Relaxed surfaces of ScGa7N8 (Cm)

Miller indices refer to the conventional cell with roughly a = 10.6 Å, b = 6.5 Å, c = 7.7 Å, beta = 133.1°. A slab's termination, or an adsorbate's site, needn't be the most stable one. Unless it was free, the lattice is the bulk crystal's, which may come from another functional.

A (010) slab (56 Ga, 64 N and 8 Sc atoms), relaxed in r2SCAN:
128
Lattice="7.6481 0 0 1.0463 15.244 0 0 0 27.7905" pbc="T T F"
Sc 1.662 14.33 7.145
N 6.062 9.78 7.267
N 1.855 0.524 7.498
Ga 4.82 11.412 7.527
N 6.427 12.569 7.457
N 3.269 12.829 7.484
Ga 7.408 10.944 7.672
Ga 4.22 14.475 7.794
Ga 2.034 1.9 8.867
N 3.829 2.582 8.915
Ga 5.547 8.887 8.867
N 7.918 6.568 9.027
N 4.14 10.319 9.05
N 1.134 10.945 9.034
N 8.562 14.106 9.041
N 0.782 3.312 9.084
N 4.769 7.188 9.119
Ga 6.776 13.399 9.117
Ga 2.206 12.6 9.16
N 5.4 14.753 9.215
Ga 4.999 1.287 9.348
Ga 1.328 5.069 9.275
Ga 6.164 6.005 9.282
Ga 2.471 9.646 9.328
Sc 4.051 3.834 10.476
N 1.808 0.815 10.65
Ga 7.285 3.165 10.596
N 5.969 4.628 10.616
N 2.654 5.363 10.643
Ga 3.631 7.028 10.627
Ga 8.092 7.651 10.607
N 6.734 9.122 10.619
Ga 1.108 15.234 10.617
N 6.34 1.426 10.685
N 2.242 8.44 10.734
Ga 7.716 10.788 10.744
Sc 4.682 11.395 10.719
N 6.529 12.298 10.699
N 3.249 12.898 10.744
Ga 4.147 14.633 10.782
Ga 2.053 1.935 12.233
Ga 6.104 5.709 12.249
N 7.868 6.505 12.201
N 8.445 14.114 12.199
Ga 5.167 1.303 12.322
N 3.835 2.714 12.254
N 0.687 3.35 12.287
Ga 1.582 5.099 12.255
N 4.759 7.15 12.267
Ga 5.673 8.876 12.275
N 1.216 10.963 12.309
Ga 2.12 12.701 12.317
Ga 6.671 13.364 12.303
N 5.326 14.787 12.316
Ga 2.562 9.542 12.373
N 4.331 10.299 12.399
N 1.887 0.838 13.847
Ga 4.065 3.815 13.827
Sc 0.013 -0.001 13.895
N 6.246 1.516 13.912
Ga 7.202 3.21 13.865
N 5.859 4.643 13.878
N 2.71 5.278 13.865
Ga 3.689 6.996 13.872
Sc 0.536 7.621 13.896
N 2.41 8.46 13.943
N 6.769 9.138 13.878
Ga 7.725 10.832 13.925
N 6.382 12.265 13.913
N 3.234 12.9 13.925
Ga 4.212 14.618 13.918
Ga 4.588 11.437 13.963
Ga 2.039 1.92 15.417
N 3.808 2.677 15.391
Ga 5.15 1.254 15.516
N 0.693 3.341 15.481
Ga 1.597 5.079 15.474
Ga 6.148 5.742 15.488
N 4.803 7.165 15.475
Ga 5.691 8.925 15.468
N 4.358 10.336 15.537
N 1.21 10.972 15.504
Ga 2.105 12.721 15.535
Ga 6.627 13.331 15.542
N 5.282 14.772 15.524
N 7.922 6.491 15.592
Ga 2.576 9.557 15.558
N 8.392 14.127 15.59
Ga 7.193 3.166 17.046
N 2.725 5.276 17.047
Ga 3.624 7.011 17.008
N 1.719 0.818 17.057
Sc 4.159 3.773 17.071
N 6.006 4.676 17.091
N 2.331 8.437 17.141
N 6.863 9.048 17.106
N 3.177 12.985 17.147
Ga 7.569 0.029 17.183
N 6.211 1.5 17.171
Ga 0.585 7.611 17.174
Ga 7.808 10.787 17.195
N 6.492 12.25 17.174
Ga 4.154 14.65 17.164
Sc 4.574 11.456 17.314
Ga 5.522 8.909 18.442
Ga 1.948 2.024 18.463
Ga 1.851 12.691 18.515
Ga 6.687 13.627 18.509
Ga 1.683 4.978 18.631
N 4.877 7.131 18.575
N 3.617 2.697 18.741
Ga 6.252 5.777 18.673
N 8.039 6.484 18.75
N 1.305 10.934 18.706
N 5.292 14.81 18.671
N 0.61 3.323 18.757
N 8.441 14.19 18.763
Ga 5.023 1.265 18.924
Ga 2.557 9.522 18.924
N 4.352 10.204 18.875
Ga 3.696 6.853 19.997
Ga 6.885 3.322 20.119
Ga 4.297 3.79 20.263
N 5.904 4.947 20.334
N 2.746 5.207 20.307
N 2.378 8.146 20.292
N 5.538 2.158 20.523
Sc 1.139 6.708 20.646
